Relaxed surfaces of NiLiSr2N2 (P42/mnm)

Miller indices refer to the conventional cell with roughly a = 5.4 Å, c = 7.3 Å. A slab's termination, or an adsorbate's site, needn't be the most stable one. Unless it was free, the lattice is the bulk crystal's, which may come from another functional.

A (101) slab (12 Li, 24 N, 12 Ni and 24 Sr atoms), relaxed in r2SCAN with the first 24 atoms held:
72
Lattice="9.1129 0 0 0 10.6657 0 0 0 27.292" pbc="T T F"
Sr 5.93 0 12.024
Sr 1.373 2.666 12.024
Sr 5.93 5.333 12.024
Sr 1.373 7.999 12.024
N 3.62 1.279 12.068
N 8.176 1.387 12.068
N 3.62 6.612 12.068
N 8.176 6.72 12.068
Ni 2.871 0 13.105
Ni 7.428 2.666 13.105
Ni 2.871 5.333 13.105
Ni 7.428 7.999 13.105
N 6.679 3.945 14.143
N 2.123 4.054 14.143
N 6.679 9.278 14.143
N 2.123 9.387 14.143
Sr 8.926 0 14.187
Sr 4.369 2.666 14.187
Sr 8.926 5.333 14.187
Sr 4.369 7.999 14.187
Li 5.868 0 15.268
Li 1.311 2.666 15.268
Li 5.868 5.333 15.268
Li 1.311 7.999 15.268
Sr 0.139 0.219 7.668
Sr 4.696 2.447 7.668
Sr 0.146 5.54 7.666
Sr 4.702 7.793 7.666
N 6.904 1.09 8.044
N 2.347 1.576 8.044
N 6.905 6.418 8.034
N 2.349 6.914 8.034
Ni 6.028 5.175 8.844
Ni 1.472 8.157 8.844
Ni 1.474 2.822 8.853
Ni 6.03 10.51 8.853
N 5.221 3.887 9.775
N 0.673 4.119 9.784
Sr 3.002 5.312 9.847
Sr 7.559 8.021 9.847
N 5.23 9.213 9.784
N 0.665 9.445 9.775
Sr 7.558 2.701 9.852
Sr 3.001 10.631 9.853
Li 8.966 0.074 10.92
Li 4.41 2.593 10.92
Li 8.974 5.407 10.928
Li 4.417 7.925 10.928
Sr 2.745 0.014 16.38
N 5.066 1.247 16.394
N 0.509 1.42 16.394
Sr 7.302 2.653 16.38
Sr 2.747 5.314 16.375
N 0.451 6.67 16.397
N 5.007 6.662 16.397
Sr 7.303 8.018 16.375
Ni 8.878 0.13 17.417
Ni 4.322 2.537 17.417
Ni 8.726 5.404 17.393
Ni 4.17 7.928 17.393
N 3.534 3.809 18.365
N 7.893 4.186 18.369
N 3.336 9.146 18.368
N 8.091 9.524 18.365
Sr 1.125 2.881 18.492
Sr 5.571 5.399 18.54
Sr 1.015 7.934 18.54
Sr 5.681 10.451 18.492
Li 7.294 3.024 19.702
Li 2.737 10.308 19.701
Li 4.061 2.746 19.89
Li 8.62 10.588 19.889

A (111) slab (8 Li, 16 N, 8 Ni and 16 Sr atoms, net moment 1.5 μB), relaxed in r2SCAN with the first 20 atoms held:
48
Lattice="7.5418 0 0 3.7709 8.2961 0 0 0 27.9956" pbc="T T F"
N 3.771 4.046 11.83
Li 3.771 8.159 11.899
N 5.733 8.159 11.899
Ni 7.542 8.159 11.899
N 9.351 8.159 11.899
N 7.542 3.976 11.967
Sr 5.656 5.657 12.738
Sr 9.427 5.657 12.738
Li 3.771 3.154 13.578
Ni 7.542 3.154 13.578
Sr 1.885 0.652 14.418
Sr 5.656 0.652 14.418
N 7.542 2.332 15.189
N 3.771 2.262 15.326
Ni 3.771 6.445 15.257
N 5.58 6.445 15.257
Li 7.542 6.445 15.257
N 9.504 6.445 15.257
Sr 1.885 3.943 16.097
Sr 5.656 3.943 16.097
Sr 5.731 4.331 7.761
Sr 9.353 4.331 7.761
Li 3.771 1.782 8.314
N 1.775 1.83 8.541
N 5.767 1.83 8.541
Ni 7.542 1.796 8.496
N 7.542 5.775 8.611
N 3.771 5.694 8.687
Sr 5.656 7.474 9.227
Sr 9.428 7.474 9.227
Ni 3.771 4.88 10.25
Li 7.542 4.951 10.316
Sr 1.888 2.385 11.052
Sr 5.654 2.385 11.052
Ni 3.771 1.434 16.94
Li 7.542 1.463 16.865
Sr 5.67 7.181 17.806
Sr 9.413 7.181 17.806
N 7.542 0.656 18.536
N 3.771 0.629 18.57
N 5.777 4.629 18.595
N 9.307 4.629 18.595
Ni 7.542 4.669 18.622
Li 3.771 4.903 19.034
Sr 1.872 2.194 19.477
Sr 5.67 2.194 19.477
Ni 3.771 8.129 20.048
Li 7.542 7.958 20.255

A (101) slab (12 Li, 24 N, 12 Ni and 24 Sr atoms), relaxed in r2SCAN:
72
Lattice="5.3328 0 0 0 18.2259 0 0 0 28.3731" pbc="T T F"
Li 4.764 12.088 7.441
Li 5.011 15.311 7.388
Sr 5.054 0.221 8.709
Sr 2.817 4.685 8.724
Sr 5.152 9.123 8.741
Sr 2.6 13.782 8.761
N 3.789 11.398 8.877
N 4.205 16.062 8.962
N 3.696 2.374 9.144
N 4.196 6.817 9.105
Ni 2.526 10.598 9.822
Ni 2.447 1.492 9.939
Ni 0.131 5.996 9.924
Ni 0.053 15.155 9.904
N 1.159 0.669 10.849
N 1.223 9.809 10.816
Sr 5.319 3.012 10.938
N 1.423 5.225 10.867
Sr 2.614 7.573 10.903
Sr 5.278 12.105 10.864
N 1.34 14.364 10.912
Sr 2.584 16.664 10.867
Li 2.731 4.431 12.005
Li 5.24 9.03 11.985
Li 2.665 13.561 12.016
Li 5.196 18.077 11.993
Sr 2.598 1.377 13.076
Sr 5.321 5.955 13.071
N 3.901 8.203 13.121
Sr 2.583 10.506 13.053
N 4.008 12.727 13.129
Sr 5.287 15.041 13.076
N 3.855 17.3 13.126
N 4.047 3.634 13.157
Ni 2.638 7.427 14.145
Ni 5.305 2.861 14.187
Ni 5.265 11.966 14.162
Ni 2.598 16.548 14.169
N 1.235 2.085 15.21
N 1.381 6.654 15.175
N 1.189 11.214 15.205
N 1.342 15.787 15.203
Sr 2.655 4.333 15.26
Sr 5.265 8.911 15.255
Sr 2.62 13.473 15.255
Sr 5.249 18.007 15.278
Li 2.574 1.258 16.346
Li 0.065 5.857 16.326
Li 2.53 10.437 16.339
Li 5.332 14.953 16.315
Sr 5.28 2.715 17.428
Sr 2.653 7.276 17.393
N 4.007 14.15 17.419
N 3.889 0.479 17.515
N 4.09 5.063 17.465
N 3.825 9.619 17.483
Sr 5.25 11.85 17.465
Sr 2.611 16.409 17.468
Ni 2.797 4.292 18.407
Ni 5.114 8.796 18.392
Ni 2.719 13.359 18.427
Ni 5.192 17.916 18.509
N 1.53 3.471 19.226
N 1.029 7.914 19.187
N 1.538 12.452 19.368
N 1.122 17.116 19.455
Sr 2.486 1.165 19.591
Sr 0.151 5.603 19.608
Sr 2.388 10.067 19.623
Sr 5.266 14.732 19.571
Li 2.344 13.203 20.943
Li 2.098 16.426 20.89

A (212) slab (12 Li, 24 N, 12 Ni and 24 Sr atoms, net moment 2.7 μB), relaxed in r2SCAN with the first 28 atoms held:
72
Lattice="9.1129 0 0 -3.1208 11.509 0 0 0 27.4225" pbc="T T F"
Ni 5.992 1.625 11.707
Sr 7.49 4.502 11.707
Li -0.125 7.379 11.707
Sr 1.373 10.257 11.707
N -0.937 9.088 12.229
N 3.62 8.987 12.27
Sr 2.934 2.031 12.709
Li 4.432 4.908 12.709
Sr 5.93 7.786 12.709
Ni -1.685 10.663 12.709
N 5.244 0.829 13.149
N 0.687 0.729 13.19
Li -0.125 2.437 13.711
Sr 1.373 5.314 13.711
Ni 2.871 8.192 13.711
Sr 4.369 11.069 13.711
N -0.937 4.146 14.233
N 3.62 4.045 14.273
Sr 5.93 2.843 14.713
Ni 7.428 5.721 14.713
Sr -0.187 8.598 14.713
Li 1.311 11.475 14.713
N 6.679 7.296 15.194
N 2.123 7.396 15.153
Sr 1.373 0.372 15.715
Ni 2.871 3.25 15.715
Sr 4.369 6.127 15.715
Li 5.868 9.004 15.715
Sr 4.698 8.435 7.733
Ni 8.895 0.081 7.938
N 2.339 7.791 8.448
Sr 6.088 0.385 8.637
Sr 0.124 6.37 8.559
N 6.913 7.383 8.641
Li 7.659 2.965 8.66
Ni 1.513 9.26 8.806
N 5.165 10.586 9.195
N 0.767 10.786 9.243
Li 2.862 0.987 9.36
Sr 4.545 3.768 9.647
Sr -1.525 9.558 9.615
Ni 6.043 6.538 9.854
N 6.687 2.385 10.227
N 2.301 2.634 10.308
Sr -0.017 1.273 10.702
Ni 1.459 4.147 10.663
Sr 2.95 6.971 10.723
Li 4.397 9.79 10.711
N 0.664 5.711 11.092
N 5.217 5.693 11.188
N 0.535 10.686 16.235
N 5.065 10.672 16.344
Li 1.288 6.548 16.64
Ni 7.409 0.744 16.788
Sr -0.243 3.639 16.795
Sr 2.782 9.386 16.752
N 6.558 2.287 17.111
N 2.172 2.465 17.19
Ni -0.303 9.826 17.558
Sr 4.384 1.085 17.783
Sr 7.281 6.731 17.76
Li 5.76 3.891 17.906
N 4.869 5.631 18.184
N 0.531 5.736 18.156
Li 1.371 1.566 18.642
Sr 2.592 4.515 18.743
Ni 4.16 7.153 18.704
N -1.145 8.903 18.73
Sr 5.728 9.97 18.806
N 3.375 8.654 19.17
Sr 0.91 7.694 19.597
Li 2.872 10.12 20.193

A (112) slab (8 Li, 16 N, 8 Ni and 16 Sr atoms, net moment 0.9 μB), relaxed in r2SCAN with the first 22 atoms held:
48
Lattice="7.5418 0 0 0 10.5586 0 0 0 25.8491" pbc="T T F"
Li 0 2.478 11.605
Ni 3.771 2.478 11.605
Sr 1.885 5.118 11.605
Sr 5.656 5.118 11.605
Li 0 7.758 11.605
N 1.962 7.758 11.605
Ni 3.771 7.758 11.605
N 5.58 7.758 11.605
Sr 1.885 10.397 11.605
Sr 5.656 10.397 11.605
N 3.771 1.186 12.871
N 0 1.077 12.978
Sr 1.885 2.424 14.244
Sr 5.656 2.424 14.244
Ni 0 5.064 14.244
N 1.809 5.064 14.244
Li 3.771 5.064 14.244
N 5.733 5.064 14.244
Sr 1.885 7.704 14.244
Sr 5.656 7.704 14.244
Ni 0 10.343 14.244
Li 3.771 10.343 14.244
N 0 6.633 8.371
Li 3.771 0.097 8.893
Sr 1.832 2.614 8.927
Sr 5.71 2.614 8.927
Sr 1.831 8.042 8.91
Sr 5.71 8.042 8.91
Ni 0 0.068 9.029
N 1.804 0.09 9.077
N 5.738 0.09 9.077
Li 3.771 5.141 9.052
Ni 0 5.164 9.178
N 3.771 3.713 10.277
N 0 3.758 10.271
N 0 9.109 15.572
N 3.771 9.064 15.578
Ni 3.771 7.658 16.671
N 1.967 2.173 16.772
Ni 3.771 2.195 16.82
N 5.575 2.173 16.772
Li 0 7.68 16.797
Sr 1.939 4.78 16.939
Sr 5.602 4.78 16.939
Sr 1.939 10.208 16.922
Sr 5.603 10.208 16.922
Li 0 2.166 16.956
N 3.771 6.189 17.478

A (221) slab (12 Li, 24 N, 12 Ni and 24 Sr atoms, net moment 4.2 μB), relaxed in r2SCAN with the first 30 atoms held:
72
Lattice="7.5418 0 0 3.7709 15.2527 0 0 0 26.8182" pbc="T T F"
N 3.771 5.781 11.28
N 7.542 5.743 11.428
Ni 3.771 13.388 11.354
Li 7.542 13.388 11.354
Sr 1.885 7.552 11.811
Sr 5.656 7.552 11.811
N 1.962 1.716 12.267
Ni 3.771 1.716 12.267
N 5.58 1.716 12.267
Li 7.542 1.716 12.267
Sr 5.656 11.132 12.724
Sr 9.427 11.132 12.724
N 3.771 12.941 13.106
Li 3.771 5.296 13.181
Ni 7.542 5.296 13.181
N 7.542 12.903 13.255
Sr 5.656 14.712 13.637
Sr 9.427 14.712 13.637
Ni 3.771 8.876 14.094
N 5.58 8.876 14.094
Li 7.542 8.876 14.094
N 9.504 8.876 14.094
Sr 1.885 3.039 14.551
Sr 5.656 3.039 14.551
N 7.542 4.848 14.933
Li 3.771 12.456 15.008
Ni 7.542 12.456 15.008
N 3.771 4.811 15.082
Sr 1.885 6.62 15.464
Sr 5.656 6.62 15.464
Ni 7.542 14.094 7.883
Li 3.771 14.952 7.906
Li 3.771 2.546 8.088
Ni 7.542 2.41 8.611
N 1.745 2.443 8.675
N 5.797 2.443 8.675
Sr 5.644 12.078 9.04
Sr 9.439 12.078 9.04
Li 7.542 6.353 9.593
N 7.542 13.717 9.555
N 3.771 13.814 9.571
Ni 3.771 6.42 9.704
Sr 1.929 0.385 10.022
Sr 5.612 0.385 10.022
Li 3.771 9.435 10.083
N 5.784 9.905 10.433
Ni 7.542 9.855 10.416
N 9.299 9.905 10.433
Sr 1.884 3.946 10.726
Sr 5.658 3.946 10.726
N 1.792 0.723 16.048
N 5.75 0.723 16.048
Ni 7.542 0.724 16.039
Li 3.771 0.673 16.126
Sr 5.647 10.18 16.554
Sr 9.437 10.18 16.554
N 7.542 12.013 16.684
Ni 3.771 4.373 16.815
Li 7.542 4.391 16.757
N 3.771 11.94 16.801
Sr 5.585 13.57 17.405
Sr 9.499 13.57 17.405
N 5.768 7.728 17.789
N 9.315 7.728 17.789
Ni 7.542 7.769 17.816
Li 3.771 7.842 17.988
Sr 1.829 2.161 18.326
Sr 5.713 2.161 18.326
N 3.771 3.949 18.528
N 7.542 3.928 18.575
Sr 1.817 5.511 19.134
Sr 5.725 5.511 19.134

A (221) slab (12 Li, 24 N, 12 Ni and 24 Sr atoms, net moment 4 μB), relaxed in r2SCAN with the first 30 atoms held:
72
Lattice="7.5418 0 0 3.7709 15.2527 0 0 0 25.9048" pbc="T T F"
Li 3.771 9.808 10.897
N 5.733 9.808 10.897
Ni 7.542 9.808 10.897
N 9.351 9.808 10.897
Sr 1.885 3.972 11.354
Sr 5.656 3.972 11.354
N 3.771 5.781 11.736
Ni 3.771 13.388 11.811
Li 7.542 13.388 11.811
N 7.542 5.743 11.885
Sr 1.885 7.552 12.267
Sr 5.656 7.552 12.267
N 1.962 1.716 12.724
Ni 3.771 1.716 12.724
N 5.58 1.716 12.724
Li 7.542 1.716 12.724
Sr 5.656 11.132 13.181
Sr 9.427 11.132 13.181
Li 3.771 5.296 13.637
Ni 7.542 5.296 13.637
N 3.771 12.941 13.563
N 7.542 12.903 13.712
Sr 5.656 14.712 14.094
Sr 9.427 14.712 14.094
Ni 3.771 8.876 14.551
N 5.58 8.876 14.551
Li 7.542 8.876 14.551
N 9.504 8.876 14.551
Sr 1.885 3.039 15.008
Sr 5.656 3.039 15.008
Sr 1.827 5.013 7.692
Sr 5.715 5.013 7.692
Li 3.771 14.506 8.231
N 3.771 6.605 8.293
N 7.542 6.614 8.257
Ni 7.542 14.347 8.401
Sr 5.707 8.365 8.542
Sr 9.376 8.365 8.542
Li 3.771 2.457 8.698
Ni 7.542 2.722 9.007
N 1.766 2.794 9.042
N 5.776 2.794 9.042
Sr 5.663 12.106 9.528
Sr 9.421 12.106 9.528
Ni 3.771 6.204 10.009
N 3.771 13.871 10.044
N 7.542 13.859 10.043
Li 7.542 6.182 10.071
Sr 1.878 0.472 10.399
Sr 5.664 0.472 10.399
N 3.771 4.797 15.399
N 7.542 4.865 15.377
Li 3.771 12.387 15.391
Ni 7.542 12.453 15.422
Sr 1.916 6.645 15.939
Sr 5.626 6.645 15.939
N 1.754 0.614 16.387
N 5.788 0.614 16.387
Ni 7.542 0.661 16.405
Li 3.771 1.035 16.741
Ni 3.771 4.25 17.02
Sr 5.639 10.157 17.045
Sr 9.444 10.157 17.045
N 7.542 12.073 17.123
N 3.771 12.057 17.239
Li 7.542 4.793 17.354
Sr 5.59 13.609 17.714
Sr 9.493 13.609 17.714
Ni 7.542 7.777 18.12
N 5.791 7.858 18.092
N 9.293 7.858 18.092
Li 3.771 7.577 18.622
